Relaxed structures from a DFT study of these cases:
- MoO2Cl2 adsorbed on a full inhibitor layer of (dimethylamino)trimethylsilane (bound by SiMe3(NMe2) + H* → SiC3H9* + C2H7N; 2.5 per nm²) on α-cristobalite SiO2(101) with 4.9 single silanols per nm²
- the reaction O-H* + MoO2Cl2 → O-MoO2Cl* + HCl at a full inhibitor layer of (dimethylamino)trimethylsilane (bound by SiMe3(NMe2) + H* → SiC3H9* + C2H7N; 2.5 per nm²) on α-cristobalite SiO2(101) with 4.9 single silanols per nm²
- the reaction O-[C3H9Si]* + MoO2Cl2 → O-MoOCl2(O[C3H9Si])* at a full inhibitor layer of (dimethylamino)trimethylsilane (bound by SiMe3(NMe2) + H* → SiC3H9* + C2H7N; 2.5 per nm²) on α-cristobalite SiO2(101) with 4.9 single silanols per nm²
- MoO2Cl2 adsorbed on a full inhibitor layer of (dimethylamino)trimethylsilane (bound by SiMe3(NMe2) + H* → SiC3H9* + C2H7N; 2.5 per nm²), less one molecule per cell, on α-cristobalite SiO2(101) with 4.9 single silanols per nm²
- the reaction O-H* + MoO2Cl2 → O-MoO2Cl* + HCl at a full inhibitor layer of (dimethylamino)trimethylsilane (bound by SiMe3(NMe2) + H* → SiC3H9* + C2H7N; 2.5 per nm²), less one molecule per cell, on α-cristobalite SiO2(101) with 4.9 single silanols per nm²
- the reaction O-[C3H9Si]* + MoO2Cl2 → O-MoOCl2(O[C3H9Si])* at a full inhibitor layer of (dimethylamino)trimethylsilane (bound by SiMe3(NMe2) + H* → SiC3H9* + C2H7N; 2.5 per nm²), less one molecule per cell, on α-cristobalite SiO2(101) with 4.9 single silanols per nm²

They can include metastable forms and reference structures, such as a clean host or a free molecule. Learned potentials proposed many of the starting structures, and made any amorphous part.

A slab (C12H48O64Si36), relaxed in r2SCAN+rVV10 with the first 40 atoms held:
160
Lattice="12.8567 0 0 -2.0524 12.6918 0 0 0 25" pbc="T T F"
H 7.08 2.814 6
H 3.353 5.987 6
H -0.375 9.16 6
H 8.755 12.333 6
H 1.73 0.184 6.474
H 10.859 3.357 6.474
H 7.132 6.53 6.474
H 3.405 9.703 6.474
O 5.86 1.102 7.332
O 2.133 4.275 7.332
O 11.262 7.448 7.332
O 7.535 10.621 7.332
Si 6.589 2.542 7.355
Si 2.862 5.715 7.355
Si -0.866 8.888 7.355
Si 8.264 12.061 7.355
Si 2.254 0.295 7.843
O 9.267 0.518 7.774
Si 11.383 3.467 7.843
O 5.539 3.691 7.774
Si 7.656 6.64 7.843
O 1.812 6.864 7.774
Si 3.929 9.813 7.843
O 10.941 10.037 7.774
O 0 2.816 7.898
O 9.129 5.989 7.898
O 5.402 9.162 7.898
O 1.675 12.335 7.898
Si 5.232 0.017 8.345
O 2.383 1.84 8.29
Si 1.505 3.19 8.345
O 11.512 5.013 8.29
Si 10.634 6.363 8.345
O 7.785 8.186 8.29
Si 6.907 9.536 8.345
O 4.058 11.358 8.29
O 7.806 2.577 8.414
O 4.078 5.75 8.414
O 0.351 8.923 8.414
O 9.481 12.096 8.414
Si 9.102 1.72 8.845
Si 5.376 4.895 8.843
Si 1.647 8.065 8.841
Si 10.78 11.242 8.842
O 10.409 2.67 8.866
O 6.683 5.845 8.865
O 2.953 9.018 8.867
O -0.771 12.191 8.866
O 5.234 0.614 9.85
O 1.584 3.803 9.839
O 10.683 6.972 9.84
O 6.983 10.13 9.85
O 8.864 1.143 10.33
O 5.153 4.33 10.334
O 1.414 7.467 10.318
O 10.565 10.673 10.334
O 0.214 2.074 11.232
O 5.55 8.438 11.236
Si 0.979 3.497 11.302
O 9.3 5.264 11.279
Si 10.088 6.676 11.306
Si 6.365 9.831 11.31
Si 4.693 0.36 11.351
O 1.86 11.634 11.39
O -0.077 4.665 11.663
O 9.065 7.86 11.695
O 5.347 11.025 11.679
Si 9.458 1.288 11.825
O 3.69 1.549 11.775
Si 5.73 4.501 11.83
Si 1.988 7.613 11.817
Si -1.734 10.836 11.838
O 10.933 0.637 11.872
O 7.188 3.82 11.925
O 3.457 6.947 11.904
O -0.275 10.152 11.955
Si 12.433 1.052 12.308
O 9.577 2.834 12.281
Si 8.707 4.191 12.34
O 5.876 6.052 12.279
Si 4.959 7.388 12.311
O 2.116 9.162 12.259
O -1.604 12.378 12.305
O 5.922 0.365 12.397
O 2.118 3.495 12.449
O 11.266 6.667 12.413
Si 1.244 10.52 12.376
O 7.501 9.768 12.467
O 8.497 0.483 12.834
O 4.714 3.771 12.842
Si -0.263 5.815 12.785
O 0.986 6.839 12.814
Si 8.881 9.002 12.826
O 10.096 10.069 12.817
Si 5.17 12.184 12.794
Si 3.48 2.721 12.873
O 12.441 1.778 13.748
O 4.984 8.081 13.77
O 8.817 4.744 13.861
O 1.326 11.11 13.889
H 8.535 5.643 14.052
H -0.429 4.205 14.293
O -0.411 5.167 14.261
O 8.852 8.317 14.287
H 4.866 10.589 14.307
O 5.013 11.539 14.272
O 3.373 2.156 14.371
H -0.877 8.265 14.488
H 0.867 10.617 14.575
H 6.389 2.973 14.753
H 2.786 6.088 14.838
H 6.453 1.218 14.96
H -1.265 9.9 15.047
H 10.366 11.656 15.024
H 9.831 0.516 15.069
H 5.891 5.421 15.128
H 2.253 7.728 15.174
Si 12.149 1.375 15.34
H 9.84 2.258 15.347
Si 4.709 7.597 15.34
C -1.311 8.843 15.307
H -0.925 12.43 15.287
C 6.107 2.148 15.409
H 6.98 6.749 15.547
C 2.968 6.957 15.475
C 10.316 1.316 15.633
H 10.424 5.898 15.633
C -1.968 12.409 15.618
C 5.996 6.317 15.746
Si 9.796 8.29 15.666
Si 4.281 2.081 15.766
H 1.073 2.96 15.946
H 2.087 12.332 15.957
H -0.7 8.676 16.2
H 5.877 9.603 16.227
H 6.653 2.272 16.349
H 3.857 4.462 16.293
C 9.878 6.552 16.316
H 4.125 9.832 16.276
C 0.097 2.702 16.365
H -0.499 3.616 16.423
C 4.925 9.1 16.416
H 8.901 6.108 16.516
H 2.732 6.67 16.503
H 8.723 10.384 16.463
C 3.873 0.475 16.608
H 10.106 1.148 16.694
H 10.859 12.094 16.664
H 5.966 6.008 16.793
H 2.811 0.401 16.854
C 3.811 3.525 16.85
C 8.963 9.412 16.9
H 2.806 3.431 17.263
H 10.428 6.566 17.263
H 8.029 8.966 17.252
H 0.253 2.352 17.389
H 4.442 0.378 17.536
H 4.911 8.808 17.47
H 4.51 3.605 17.687
H 9.597 9.584 17.773

A slab (C12Cl2H48MoO66Si36), relaxed in r2SCAN+rVV10 with the first 40 atoms held:
165
Lattice="12.8567 0 0 -2.0524 12.6918 0 0 0 27.5" pbc="T T F"
H 7.08 2.814 6
H 3.353 5.987 6
H -0.375 9.16 6
H 8.755 12.333 6
H 1.73 0.184 6.474
H 10.859 3.357 6.474
H 7.132 6.53 6.474
H 3.405 9.703 6.474
O 5.86 1.102 7.332
O 2.133 4.275 7.332
O 11.262 7.448 7.332
O 7.535 10.621 7.332
Si 6.589 2.542 7.355
Si 2.862 5.715 7.355
Si -0.866 8.888 7.355
Si 8.264 12.061 7.355
Si 2.254 0.295 7.843
O 9.267 0.518 7.773
Si 11.383 3.467 7.843
O 5.539 3.691 7.773
Si 7.656 6.64 7.843
O 1.812 6.864 7.773
Si 3.929 9.813 7.843
O 10.941 10.037 7.773
O 0 2.816 7.898
O 9.129 5.989 7.898
O 5.402 9.162 7.898
O 1.675 12.335 7.898
Si 5.232 0.017 8.345
O 2.383 1.84 8.29
Si 1.505 3.19 8.345
O 11.512 5.013 8.29
Si 10.634 6.363 8.345
O 7.785 8.186 8.29
Si 6.907 9.536 8.345
O 4.058 11.358 8.29
O 7.806 2.577 8.414
O 4.078 5.75 8.414
O 0.351 8.923 8.414
O 9.481 12.096 8.414
Si 9.104 1.72 8.843
Si 5.374 4.892 8.84
Si 1.65 8.067 8.841
Si 10.776 11.242 8.839
O 10.408 2.672 8.865
O 6.679 5.845 8.866
O 2.954 9.022 8.865
O -0.769 12.185 8.867
O 5.247 0.674 9.829
O 1.584 3.802 9.841
O 10.683 6.994 9.835
O 6.959 10.049 9.881
O 8.904 1.114 10.325
O 5.144 4.277 10.31
O 1.441 7.494 10.329
O 10.514 10.684 10.326
O 0.254 2.054 11.227
O 9.28 5.268 11.189
O 1.909 11.583 11.198
Si 4.69 0.334 11.302
Si 1.001 3.487 11.315
Si 10.077 6.671 11.295
Si 6.412 9.819 11.384
O 5.579 8.449 11.514
O -0.033 4.661 11.703
O 9.063 7.848 11.734
O 5.416 11.058 11.675
Si 9.515 1.295 11.811
O 3.632 1.427 11.836
Si 5.755 4.42 11.794
Si 2.013 7.63 11.832
O -0.248 10.144 11.787
Si -1.721 10.814 11.805
O 10.978 0.625 11.91
O 7.225 3.76 11.858
O 3.471 6.956 11.933
O 9.642 2.851 12.208
O 5.875 5.965 12.24
Si 1.251 10.526 12.224
Si 12.492 1.034 12.323
Si 8.735 4.183 12.263
O 2.134 9.186 12.287
O -1.549 12.348 12.299
O 5.905 0.333 12.368
O 2.171 3.478 12.438
O 11.239 6.604 12.415
Si 4.967 7.293 12.461
O 7.591 9.838 12.496
Si 5.197 12.229 12.746
O 8.511 0.533 12.83
O 4.786 3.627 12.81
Si -0.256 5.828 12.802
O 0.981 6.869 12.8
O 10.184 10.02 12.823
Si 3.494 2.66 12.889
Si 8.93 8.997 12.873
O -0.279 1.752 13.746
O 1.265 11.189 13.728
O 8.856 4.752 13.77
H 0.73 11.976 13.883
H 8.506 5.62 13.988
O 4.949 7.685 14.023
O 4.982 11.567 14.225
O -0.432 5.241 14.299
H 3.032 5.233 14.3
O 8.877 8.336 14.335
O 3.36 2.146 14.407
H -0.879 8.382 14.443
H 6.218 4.838 14.655
H 0.374 5.002 14.764
H 6.231 0.955 14.871
H 9.656 1.648 14.926
H 2.311 6.711 14.939
H 6.394 2.703 14.999
H 1.678 10.175 14.992
C 3.042 5.926 15.144
H 10.285 3.281 15.192
H -1.296 9.935 15.175
H 9.758 11.904 15.192
Si 12.111 1.659 15.34
H 7.05 6.251 15.324
C -1.308 8.855 15.329
C 6.185 5.59 15.439
Si 4.713 6.731 15.381
C 6.013 1.813 15.502
C 10.362 2.239 15.509
H 10.419 5.819 15.522
H 1.296 2.983 15.737
Si 9.837 8.232 15.708
O 6.399 9.553 15.72
H -1.465 12.311 15.726
Si 4.188 1.906 15.843
Mo 5.866 11.14 15.807
C 10.336 12.576 15.831
Cl 2.184 9.383 15.911
O 7.255 12.078 15.94
H 2.72 5.393 16.039
H 1.758 12.137 15.999
H -0.648 8.633 16.171
C 0.38 2.796 16.304
C 9.927 6.458 16.255
H 6.564 1.697 16.439
H 6.297 5.089 16.402
H -0.109 3.75 16.513
H 8.952 6.031 16.494
C 3.536 0.329 16.572
H 10.048 2.178 16.556
H 2.448 0.364 16.665
H 4.35 4.194 16.826
H 8.855 10.259 16.762
H 10.041 12.38 16.864
C 4.763 7.574 17.041
C 3.909 3.241 17.11
H 4.189 8.49 17.146
C 9.093 9.244 17.08
H 10.526 6.426 17.171
H 0.666 2.358 17.263
H 5.792 7.78 17.336
H 2.862 3.4 17.363
H 8.182 8.787 17.469
H 3.942 0.188 17.577
Cl 4.659 11.443 17.696
H 4.356 6.847 17.754
H 9.814 9.312 17.901
H 4.421 2.906 18.018

A slab (C12ClH47MoO66Si36), relaxed in r2SCAN+rVV10 with the first 40 atoms held:
163
Lattice="12.8567 0 0 -2.0524 12.6918 0 0 0 27.5" pbc="T T F"
H 7.08 2.814 6
H 3.353 5.987 6
H -0.375 9.16 6
H 8.755 12.333 6
H 1.73 0.184 6.474
H 10.859 3.357 6.474
H 7.132 6.53 6.474
H 3.405 9.703 6.474
O 5.86 1.102 7.332
O 2.133 4.275 7.332
O 11.262 7.448 7.332
O 7.535 10.621 7.332
Si 6.589 2.542 7.355
Si 2.862 5.715 7.355
Si -0.866 8.888 7.355
Si 8.264 12.061 7.355
Si 2.254 0.295 7.843
O 9.267 0.518 7.773
Si 11.383 3.467 7.843
O 5.539 3.691 7.773
Si 7.656 6.64 7.843
O 1.812 6.864 7.773
Si 3.929 9.813 7.843
O 10.941 10.037 7.773
O 0 2.816 7.898
O 9.129 5.989 7.898
O 5.402 9.162 7.898
O 1.675 12.335 7.898
Si 5.232 0.017 8.345
O 2.383 1.84 8.29
Si 1.505 3.19 8.345
O 11.512 5.013 8.29
Si 10.634 6.363 8.345
O 7.785 8.186 8.29
Si 6.907 9.536 8.345
O 4.058 11.358 8.29
O 7.806 2.577 8.414
O 4.078 5.75 8.414
O 0.351 8.923 8.414
O 9.481 12.096 8.414
Si 9.106 1.722 8.843
Si 5.374 4.895 8.835
Si 1.648 8.066 8.835
Si 10.779 11.239 8.845
O 10.408 2.675 8.864
O 6.68 5.845 8.865
O 2.953 9.018 8.866
O -0.771 12.188 8.864
O 1.598 3.805 9.84
O 10.67 6.99 9.837
O 5.241 0.622 9.851
O 6.949 10.09 9.872
O 8.915 1.136 10.333
O 5.136 4.284 10.301
O 1.415 7.453 10.303
O 10.556 10.66 10.33
O 0.259 2.041 11.19
O 9.293 5.274 11.242
Si 4.678 0.311 11.335
Si 1.006 3.469 11.304
Si 10.088 6.68 11.309
O 1.897 11.563 11.304
O 5.598 8.411 11.393
Si 6.402 9.807 11.367
O -0.047 4.63 11.688
O 5.387 11.012 11.747
Si 9.524 1.314 11.819
O 3.641 1.444 11.812
O 7.223 3.738 11.812
Si 5.758 4.412 11.779
O 3.491 6.893 11.837
Si 2.028 7.571 11.785
O 9.08 7.852 11.763
Si -1.689 10.803 11.819
O 10.985 0.649 11.925
O -0.232 10.106 11.864
O 5.91 5.955 12.241
Si 12.515 1.03 12.304
O 9.629 2.861 12.262
Si 8.705 4.185 12.287
O 2.162 9.113 12.251
Si 1.279 10.466 12.316
O -1.542 12.346 12.271
O 5.902 0.327 12.402
O 11.279 6.634 12.402
Si 4.978 7.276 12.362
O 2.149 3.455 12.456
O 7.568 9.807 12.488
O 8.516 0.533 12.817
O 4.768 3.644 12.78
Si -0.249 5.802 12.781
O 1.025 6.802 12.785
O 10.175 10.042 12.831
Si 5.198 12.232 12.77
Si 3.494 2.656 12.882
Si 8.929 9.018 12.885
O -0.227 1.773 13.72
O 8.717 4.756 13.802
O 1.337 11.106 13.803
O 4.936 7.774 13.888
H 8.435 5.66 13.969
H 2.521 5.828 14.215
H 6.577 2.04 14.315
O -0.466 5.225 14.276
O 5.058 11.661 14.309
O 3.432 2.155 14.41
H -0.88 8.286 14.4
O 8.868 8.382 14.361
H 0.192 4.606 14.606
H 1.336 10.514 14.558
H 3.87 4.86 14.82
H 9.845 1.344 14.977
C 3.233 5.719 15.031
H 6.223 3.584 15.066
O 7.826 11.42 15.145
C 6.197 2.504 15.228
H 10.274 3.032 15.249
H -1.203 9.842 15.178
Si 12.285 1.634 15.335
Si 4.245 7.257 15.313
H 2.131 8.473 15.316
C -1.26 8.759 15.308
H 10.247 11.856 15.256
H 2.842 12.194 15.365
H 10.316 5.778 15.499
C 10.481 2.006 15.567
H 3.464 9.602 15.637
H -1.014 12.512 15.637
Si 4.486 1.925 15.687
Si 9.853 8.216 15.706
Mo 6.243 11.349 15.709
H 1.386 3.104 15.776
C 10.772 12.617 15.836
H 2.662 5.496 15.938
C 3.074 8.608 15.858
H 6.896 2.281 16.038
C 4.467 0.124 16.15
H -0.603 8.476 16.136
H 5.994 5.809 16.232
C 9.83 6.432 16.223
C 0.43 2.907 16.267
O 5.99 9.794 16.293
H 1.391 12.476 16.328
H -0.115 3.843 16.406
H 8.812 6.07 16.393
H 6.443 7.509 16.445
C 5.616 6.803 16.489
H 10.187 1.914 16.615
H 2.851 8.556 16.926
H 9.234 10.311 16.892
H 10.598 12.416 16.896
H 3.91 3.957 17.04
C 9.197 9.245 17.111
H 2.983 12.667 17.071
C 3.941 2.879 17.193
H 10.369 6.335 17.17
H 0.659 2.531 17.267
H 8.169 8.979 17.363
Cl 8.039 0.06 17.467
H 5.261 6.762 17.522
H 2.968 2.557 17.564
H 4.673 2.681 17.983
H 9.814 9.062 17.996

A slab (C12H48O64Si36), relaxed in r2SCAN+rVV10 with the first 40 atoms held:
160
Lattice="12.8567 0 0 -2.0524 12.6918 0 0 0 25" pbc="T T F"
H 7.08 2.814 6
H 3.353 5.987 6
H -0.375 9.16 6
H 8.755 12.333 6
H 1.73 0.184 6.474
H 10.859 3.357 6.474
H 7.132 6.53 6.474
H 3.405 9.703 6.474
O 5.86 1.102 7.332
O 2.133 4.275 7.332
O 11.262 7.448 7.332
O 7.535 10.621 7.332
Si 6.589 2.542 7.355
Si 2.862 5.715 7.355
Si -0.866 8.888 7.355
Si 8.264 12.061 7.355
Si 2.254 0.295 7.843
O 9.267 0.518 7.774
Si 11.383 3.467 7.843
O 5.539 3.691 7.774
Si 7.656 6.64 7.843
O 1.812 6.864 7.774
Si 3.929 9.813 7.843
O 10.941 10.037 7.774
O 0 2.816 7.898
O 9.129 5.989 7.898
O 5.402 9.162 7.898
O 1.675 12.335 7.898
Si 5.232 0.017 8.345
O 2.383 1.84 8.29
Si 1.505 3.19 8.345
O 11.512 5.013 8.29
Si 10.634 6.363 8.345
O 7.785 8.186 8.29
Si 6.907 9.536 8.345
O 4.058 11.358 8.29
O 7.806 2.577 8.414
O 4.078 5.75 8.414
O 0.351 8.923 8.414
O 9.481 12.096 8.414
Si 9.102 1.719 8.842
Si 5.379 4.895 8.846
Si 1.646 8.066 8.844
Si 10.779 11.242 8.844
O 10.409 2.67 8.865
O 6.682 5.848 8.864
O 2.954 9.015 8.866
O -0.772 12.191 8.865
O 5.265 0.624 9.842
O 10.654 6.982 9.84
O 6.964 10.137 9.844
O 1.583 3.771 9.855
O 8.864 1.123 10.319
O 5.188 4.324 10.34
O 1.394 7.49 10.328
O 10.56 10.681 10.337
Si 4.673 0.341 11.313
O 0.167 2.074 11.268
Si 0.965 3.478 11.315
O 9.3 5.263 11.28
Si 10.054 6.693 11.309
O 5.535 8.455 11.258
Si 6.345 9.853 11.306
O 1.826 11.623 11.299
O 3.661 1.535 11.709
O -0.062 4.676 11.655
O 9.032 7.865 11.728
O 5.323 11.05 11.664
Si 9.442 1.286 11.816
Si 1.965 7.629 11.831
Si -1.743 10.829 11.846
O 10.905 0.609 11.904
Si 5.727 4.512 11.852
O 3.432 6.963 11.895
O 7.186 3.844 12.015
O -0.278 10.165 11.952
O 9.589 2.838 12.232
Si 12.404 1.034 12.338
O 5.836 6.063 12.29
Si 4.93 7.403 12.325
O 2.096 9.173 12.294
O -1.614 12.372 12.329
O 5.853 0.331 12.416
Si 8.722 4.198 12.359
O 11.245 6.68 12.407
O 7.493 9.824 12.444
Si 1.241 10.542 12.358
O 2.092 3.443 12.484
O 8.435 0.531 12.823
Si 3.482 2.681 12.84
O 4.686 3.758 12.821
Si -0.289 5.825 12.767
O 0.969 6.835 12.823
Si 8.845 9.027 12.842
O 10.093 10.056 12.818
Si 5.14 12.191 12.794
O 12.415 1.731 13.797
O 4.92 8.087 13.785
O 8.785 4.786 13.866
O 1.365 11.092 13.879
H 1.177 12.017 14.065
O -0.552 5.139 14.218
H 9.627 5.104 14.21
H 6.549 1.909 14.308
O 3.466 2.014 14.307
H -0.315 4.208 14.294
O 8.74 8.422 14.324
H 4.797 10.62 14.332
O 5.029 11.552 14.276
H 8.985 11.757 14.638
H 2.882 5.888 14.748
H 9.778 0.265 14.924
H -1.123 9.076 14.931
H 6.4 3.486 15.065
H 2.133 7.435 15.125
C 6.228 2.421 15.217
H 5.797 5.448 15.226
Si 12.039 1.225 15.343
Si 4.605 7.579 15.342
C 8.689 12.589 15.283
C 2.939 6.756 15.41
H 6.925 6.756 15.52
H 10.847 10.479 15.521
H -0.887 12.452 15.518
H 10.704 6.244 15.636
Si 4.469 1.99 15.652
C 11.063 9.429 15.719
H 2.941 12.272 15.686
H 10.546 3.157 15.765
C 5.942 6.37 15.793
Si 9.503 8.416 15.799
H 6.887 2.091 16.026
C 0.761 0.595 16.096
H 1.511 1.387 16.097
H 9.046 6.009 16.24
H 3.74 9.745 16.166
C 4.454 0.264 16.344
C 11.405 2.708 16.271
C 9.919 6.664 16.271
H 5.507 9.698 16.301
H 8.536 12.19 16.29
H 12.164 3.482 16.41
H 3.726 4.213 16.425
H 2.73 6.409 16.426
C 4.595 9.106 16.405
H 1.399 12.56 16.517
H -1.256 9.371 16.669
H 7.893 10.069 16.7
C 3.781 3.219 16.872
H 5.942 6.112 16.855
H 0.621 0.252 17.123
C 8.319 9.127 17.051
H 2.78 2.951 17.217
H 4.979 0.265 17.304
H 11.073 2.402 17.267
H 10.305 6.652 17.294
H 7.495 8.442 17.255
H 4.504 8.83 17.459
H 4.428 3.287 17.751
H 8.83 9.324 17.997

A slab (C12Cl2H48MoO66Si36), relaxed in r2SCAN+rVV10 with the first 40 atoms held:
165
Lattice="12.8567 0 0 -2.0524 12.6918 0 0 0 27.5" pbc="T T F"
H 7.08 2.814 6
H 3.353 5.987 6
H -0.375 9.16 6
H 8.755 12.333 6
H 1.73 0.184 6.474
H 10.859 3.357 6.474
H 7.132 6.53 6.474
H 3.405 9.703 6.474
O 5.86 1.102 7.332
O 2.133 4.275 7.332
O 11.262 7.448 7.332
O 7.535 10.621 7.332
Si 6.589 2.542 7.355
Si 2.862 5.715 7.355
Si -0.866 8.888 7.355
Si 8.264 12.061 7.355
Si 2.254 0.295 7.843
O 9.267 0.518 7.773
Si 11.383 3.467 7.843
O 5.539 3.691 7.773
Si 7.656 6.64 7.843
O 1.812 6.864 7.773
Si 3.929 9.813 7.843
O 10.941 10.037 7.773
O 0 2.816 7.898
O 9.129 5.989 7.898
O 5.402 9.162 7.898
O 1.675 12.335 7.898
Si 5.232 0.017 8.345
O 2.383 1.84 8.29
Si 1.505 3.19 8.345
O 11.512 5.013 8.29
Si 10.634 6.363 8.345
O 7.785 8.186 8.29
Si 6.907 9.536 8.345
O 4.058 11.358 8.29
O 7.806 2.577 8.414
O 4.078 5.75 8.414
O 0.351 8.923 8.414
O 9.481 12.096 8.414
Si 9.102 1.72 8.836
Si 10.778 11.239 8.839
O 10.41 2.669 8.866
Si 5.381 4.894 8.851
O 6.682 5.848 8.864
Si 1.645 8.063 8.852
O 2.953 9.016 8.865
O -0.774 12.194 8.866
O 1.561 3.799 9.84
O 10.65 7.035 9.811
O 7.01 10.137 9.842
O 5.212 0.622 9.854
O 8.853 1.112 10.304
O 1.42 7.478 10.341
O 10.564 10.642 10.317
O 5.221 4.319 10.355
O 9.392 5.227 11.187
O 5.597 8.41 11.191
O 0.249 2.065 11.303
Si 0.991 3.496 11.317
Si 10.08 6.69 11.277
Si 6.395 9.813 11.298
Si 4.71 0.315 11.362
O 1.896 11.581 11.366
O -0.06 4.65 11.71
O 5.356 10.994 11.656
O 10.963 0.581 11.788
Si 9.493 1.248 11.776
Si 2.005 7.596 11.845
O 9.032 7.813 11.763
Si -1.71 10.787 11.811
O 3.689 1.463 11.882
Si 5.797 4.504 11.859
O 3.482 6.951 11.905
O -0.243 10.126 11.912
O 7.274 3.881 12.017
O 9.643 2.796 12.206
Si 12.443 0.986 12.303
Si 8.831 4.191 12.306
O 5.873 6.051 12.305
O 11.303 6.719 12.327
Si 4.986 7.404 12.299
O 2.133 9.136 12.313
O -1.563 12.332 12.269
O 5.957 0.346 12.386
O 2.195 3.524 12.398
Si 1.261 10.491 12.387
O 7.522 9.777 12.463
O 8.53 0.453 12.793
Si -0.286 5.838 12.781
O 1.031 6.775 12.846
O 10.132 10.027 12.802
Si 5.201 12.153 12.77
Si 3.516 2.73 12.865
O 4.804 3.696 12.85
Si 8.885 8.994 12.867
O 5.034 8.165 13.719
O 12.386 1.586 13.796
O 9.019 4.849 13.775
O 1.333 11.011 13.92
H 9.927 4.963 14.088
O -0.743 5.247 14.226
H -1.025 8.214 14.187
O 5.032 11.501 14.242
H 0.678 11.644 14.227
H 5.03 10.538 14.263
H 7.057 1.955 14.393
O 3.337 2.243 14.423
O 8.837 8.435 14.373
H 8.417 11.836 14.589
H -0.121 4.676 14.694
H 9.623 0.627 14.993
H 4.961 5.315 14.981
H -1.606 11.522 14.968
H 7.164 3.582 15.067
H 6.567 6.028 15.142
H 2.411 7.344 15.063
C 7.42 2.535 15.242
C -1.223 8.481 15.224
H 1.56 0.177 15.314
Si 12.078 0.917 15.29
H 8.509 2.473 15.256
Si 4.843 7.763 15.33
C 8.411 12.686 15.277
H -0.902 9.515 15.359
Cl 2.074 4.596 15.47
C 5.548 6.052 15.537
H 2.735 8.98 15.635
C -1.44 12.403 15.593
C 3.039 7.933 15.733
Si 9.842 8.248 15.697
H 6.814 9.154 15.826
H -0.586 7.855 15.855
H 10.211 5.803 15.997
Mo 3.352 2.773 16.241
H 11.092 2.951 16.241
H 8.526 6.229 16.332
C 5.845 8.992 16.302
H 8.202 12.296 16.277
C 9.561 6.56 16.437
H 5.35 9.96 16.404
C 11.957 2.329 16.492
H -0.014 2.965 16.496
H 4.535 12.242 16.492
O 4.998 2.085 16.559
H 5.566 5.754 16.587
H 9.436 10.533 16.565
H -1.356 12.076 16.631
Si 6.671 1.975 16.833
H 2.826 7.608 16.754
O 2.269 1.73 16.948
C 9.416 9.527 16.984
C 6.962 0.204 17.28
H 6.024 8.614 17.312
H 8.031 0.006 17.39
H 8.442 9.369 17.447
H 11.815 1.96 17.511
H 9.795 6.602 17.505
H 10.173 9.485 17.773
H 6.898 4.17 17.967
Cl 3.714 4.202 18.052
C 7.09 3.129 18.228
H 4.417 12.644 18.221
H 8.158 3.03 18.445
H 6.536 2.895 19.138
